Relaxed structures from a DFT study of gaseous Bi(vinyl); name: vinylbismuth

They can include metastable forms and fragments. An ion may have rearranged or come apart. Learned potentials proposed many of the starting structures.

The neutral form of Bi(vinyl) (1 Bi, 2 C and 3 H atoms, triplet), relaxed in ωB97X-D3(BJ):
6
pbc="F F F"
Bi 1.494 -0.942 -1.698
C -0.55 0.52 0.167
C 0.371 -0.441 0.128
H -1.096 0.754 1.078
H -0.802 1.115 -0.707
H 0.583 -1.006 1.033

The cation of Bi(vinyl) (1 Bi, 2 C and 3 H atoms, charge +1, doublet), relaxed in ωB97X-D3(BJ):
6
pbc="F F F"
Bi 1.416 -0.842 -1.686
C -0.54 0.505 0.157
C 0.391 -0.464 0.149
H -1.097 0.745 1.06
H -0.784 1.094 -0.723
H 0.614 -1.037 1.043

The anion of Bi(vinyl) (1 Bi, 2 C and 3 H atoms, charge -1, doublet), relaxed in ωB97X-D3(BJ):
6
pbc="F F F"
Bi 1.58 -1.03 -1.69
C -0.573 0.534 0.179
C 0.367 -0.413 0.077
H -1.097 0.737 1.115
H -0.86 1.151 -0.671
H 0.582 -0.978 0.989
